Relaxed surfaces of Pr2Ni17 (P63/mmc)

Miller indices refer to the conventional cell with roughly a = 8.4 Å, c = 8.0 Å. A slab's termination, or an adsorbate's site, needn't be the most stable one. Unless it was free, the lattice is the bulk crystal's, which may come from another functional.

A (0001) slab (34 Ni and 4 Pr atoms, net moment 16.8 μB), relaxed in RPBE with the first 19 atoms held:
38
Lattice="8.4833 0 0 -4.2416 7.3467 0 0 0 22.5509" pbc="T T F"
Ni 0 4.898 6.718
Ni 2.118 1.223 7.371
Ni 6.366 1.223 7.371
Ni -2.094 3.689 7.358
Ni 2.094 3.689 7.358
Ni 4.242 4.902 7.371
Ni 0 7.316 7.358
Ni 0 2.497 7.594
Ni -2.079 6.098 7.594
Ni 2.079 6.098 7.594
Ni 4.242 2.449 8.236
Pr 0 0 9.429
Ni 2.993 0.351 9.429
Ni 5.49 0.351 9.429
Ni 1.801 2.417 9.429
Ni 6.683 2.417 9.429
Ni 3.049 4.579 9.429
Ni 5.434 4.579 9.429
Pr 0 4.898 9.429
Ni 4.242 2.449 10.648
Ni 0 2.429 11.305
Ni -2.138 6.132 11.305
Ni 2.138 6.132 11.305
Ni -2.114 3.677 11.446
Ni 2.114 3.677 11.446
Ni 0 7.339 11.446
Ni 2.139 1.235 11.649
Ni 6.344 1.235 11.649
Ni 4.242 4.876 11.649
Ni 0 4.898 12.631
Ni -1.196 2.785 13.43
Ni 1.196 2.785 13.43
Ni -2.427 4.919 13.43
Ni 2.427 4.919 13.43
Ni -1.232 6.989 13.43
Ni 1.232 6.989 13.43
Pr 0 0 13.456
Pr 4.242 2.449 13.59

A (0001) slab (34 Ni and 4 Pr atoms, net moment 16.8 μB), relaxed in RPBE with the first 19 atoms held:
38
Lattice="8.4833 0 0 -4.2416 7.3467 0 0 0 22.5509" pbc="T T F"
Pr 4.242 2.449 6.477
Pr 0 0 6.601
Ni -1.198 2.778 6.603
Ni 1.198 2.778 6.603
Ni -2.435 4.92 6.603
Ni 2.435 4.92 6.603
Ni -1.236 6.996 6.603
Ni 1.236 6.996 6.603
Ni 0 4.898 7.405
Ni 2.123 1.226 8.432
Ni 6.36 1.226 8.432
Ni 4.242 4.895 8.432
Ni 4.242 0 8.576
Ni -2.121 3.673 8.576
Ni 2.121 3.673 8.576
Ni 0 2.451 8.72
Ni -2.119 6.121 8.72
Ni 2.119 6.121 8.72
Ni 4.242 2.449 9.429
Pr 0 4.898 10.529
Pr 0 0 10.626
Ni 3.006 0.349 10.611
Ni 5.477 0.349 10.611
Ni 1.805 2.429 10.611
Ni 6.678 2.429 10.611
Ni 3.041 4.569 10.611
Ni 5.443 4.569 10.611
Ni 4.242 2.449 11.934
Ni 0 2.506 12.429
Ni -2.072 6.094 12.429
Ni 2.072 6.094 12.429
Ni 2.109 1.218 12.669
Ni 6.374 1.218 12.669
Ni -2.093 3.69 12.684
Ni 2.093 3.69 12.684
Ni 4.242 4.911 12.669
Ni 0 7.314 12.684
Ni 0 4.898 13.273

A (0001) slab with C added as an adsorbate (1 C, 34 Ni and 4 Pr atoms, net moment 15.1 μB), relaxed in RPBE with the first 19 atoms held:
39
Lattice="8.4833 0 0 -4.2416 7.3467 0 0 0 22.5509" pbc="T T F"
Ni 0 4.898 6.718
Ni 2.118 1.223 7.371
Ni 6.366 1.223 7.371
Ni -2.094 3.689 7.358
Ni 2.094 3.689 7.358
Ni 4.242 4.902 7.371
Ni 0 7.316 7.358
Ni 0 2.497 7.594
Ni -2.079 6.098 7.594
Ni 2.079 6.098 7.594
Ni 4.242 2.449 8.236
Pr 0 0 9.429
Ni 2.993 0.351 9.429
Ni 5.49 0.351 9.429
Ni 1.801 2.417 9.429
Ni 6.683 2.417 9.429
Ni 3.049 4.579 9.429
Ni 5.434 4.579 9.429
Pr 0 4.898 9.429
Ni 4.232 2.443 10.647
Ni -0.002 2.434 11.281
Ni -2.134 6.128 11.281
Ni 2.129 6.127 11.298
Ni -2.112 3.678 11.437
Ni 2.104 3.688 11.438
Ni 0.004 7.325 11.438
Ni 2.146 1.239 11.694
Ni 6.34 1.237 11.653
Ni 4.241 4.872 11.653
Ni 0.002 4.899 12.624
Ni -1.155 2.818 13.411
Ni -2.379 4.937 13.411
Ni 2.397 4.911 13.427
Ni 1.21 6.967 13.427
Ni 1.232 2.763 13.507
Ni -1.233 7.033 13.507
Pr 4.122 7.278 13.49
C 2.122 1.225 13.62
Pr 4.378 2.528 13.638

A (0001) slab with C added as an adsorbate (1 C, 34 Ni and 4 Pr atoms, net moment 13.9 μB), relaxed in RPBE with the first 19 atoms held:
39
Lattice="8.4833 0 0 -4.2416 7.3467 0 0 0 22.5509" pbc="T T F"
Ni 0 4.898 6.718
Ni 2.118 1.223 7.371
Ni 6.366 1.223 7.371
Ni -2.094 3.689 7.358
Ni 2.094 3.689 7.358
Ni 4.242 4.902 7.371
Ni 0 7.316 7.358
Ni 0 2.497 7.594
Ni -2.079 6.098 7.594
Ni 2.079 6.098 7.594
Ni 4.242 2.449 8.236
Pr 0 0 9.429
Ni 2.993 0.351 9.429
Ni 5.49 0.351 9.429
Ni 1.801 2.417 9.429
Ni 6.683 2.417 9.429
Ni 3.049 4.579 9.429
Ni 5.434 4.579 9.429
Pr 0 4.898 9.429
Ni 4.252 2.479 10.65
Ni 0.026 2.439 11.308
Ni -2.15 6.134 11.282
Ni 2.13 6.14 11.335
Ni 4.242 0.055 11.451
Ni 2.138 1.18 11.504
Ni 2.12 3.625 11.506
Ni 6.347 3.674 11.477
Ni 6.371 1.248 11.66
Ni 4.223 4.878 11.675
Ni -0.141 5.175 12.562
C 0.794 3.645 12.997
Ni -0.909 2.955 13.45
Ni -2.432 5.016 13.427
Ni 1.199 7.063 13.446
Ni -1.35 7.231 13.449
Ni 2.2 4.825 13.52
Pr 4.107 7.257 13.488
Ni 1.612 2.141 13.595
Pr 4.438 2.534 13.639

A (0001) slab with O added as an adsorbate (34 Ni, 1 O and 4 Pr atoms, net moment 17.5 μB), relaxed in RPBE with the first 19 atoms held:
39
Lattice="8.4833 0 0 -4.2416 7.3467 0 0 0 22.5509" pbc="T T F"
Ni 0 4.898 6.718
Ni 2.118 1.223 7.371
Ni 6.366 1.223 7.371
Ni -2.094 3.689 7.358
Ni 2.094 3.689 7.358
Ni 4.242 4.902 7.371
Ni 0 7.316 7.358
Ni 0 2.497 7.594
Ni -2.079 6.098 7.594
Ni 2.079 6.098 7.594
Ni 4.242 2.449 8.236
Pr 0 0 9.429
Ni 2.993 0.351 9.429
Ni 5.49 0.351 9.429
Ni 1.801 2.417 9.429
Ni 6.683 2.417 9.429
Ni 3.049 4.579 9.429
Ni 5.434 4.579 9.429
Pr 0 4.898 9.429
Ni 4.249 2.453 10.655
Ni -0.006 2.445 11.317
Ni -2.127 6.119 11.317
Ni 2.137 6.132 11.302
Ni -2.117 3.675 11.446
Ni 2.126 1.227 11.527
Ni 2.103 3.681 11.454
Ni -0.002 7.327 11.454
Ni 6.34 1.237 11.658
Ni 4.241 4.872 11.658
Ni -0.003 4.896 12.633
Ni -1.208 2.792 13.426
Ni -2.428 4.904 13.426
Ni 2.443 4.941 13.419
Ni 1.259 6.992 13.419
Pr 0.079 0.045 13.516
Ni 1.21 2.779 13.497
Ni -1.23 7.006 13.497
Pr 4.161 2.402 13.648
O 2.111 1.219 14.303

A (0001) slab with O added as an adsorbate (34 Ni, 1 O and 4 Pr atoms, net moment 17 μB), relaxed in RPBE with the first 19 atoms held:
39
Lattice="8.4833 0 0 -4.2416 7.3467 0 0 0 22.5509" pbc="T T F"
Ni 0 4.898 6.718
Ni 2.118 1.223 7.371
Ni 6.366 1.223 7.371
Ni -2.094 3.689 7.358
Ni 2.094 3.689 7.358
Ni 4.242 4.902 7.371
Ni 0 7.316 7.358
Ni 0 2.497 7.594
Ni -2.079 6.098 7.594
Ni 2.079 6.098 7.594
Ni 4.242 2.449 8.236
Pr 0 0 9.429
Ni 2.993 0.351 9.429
Ni 5.49 0.351 9.429
Ni 1.801 2.417 9.429
Ni 6.683 2.417 9.429
Ni 3.049 4.579 9.429
Ni 5.434 4.579 9.429
Pr 0 4.898 9.429
Ni 4.242 2.457 10.65
Ni 0 2.439 11.294
Ni -2.134 6.149 11.335
Ni 2.134 6.149 11.335
Ni -2.125 3.682 11.441
Ni 2.125 3.682 11.441
Ni 0 7.335 11.446
Ni 2.138 1.241 11.639
Ni 6.345 1.241 11.639
Ni 4.242 4.904 11.634
Ni 0 4.886 12.554
Pr 0 0.007 13.445
Ni -1.186 2.803 13.408
Ni 1.186 2.803 13.408
Ni -2.417 4.92 13.416
Ni 2.417 4.92 13.416
Ni -1.256 6.992 13.501
Ni 1.256 6.992 13.501
Pr 4.242 2.462 13.699
O 4.242 0.373 14.665
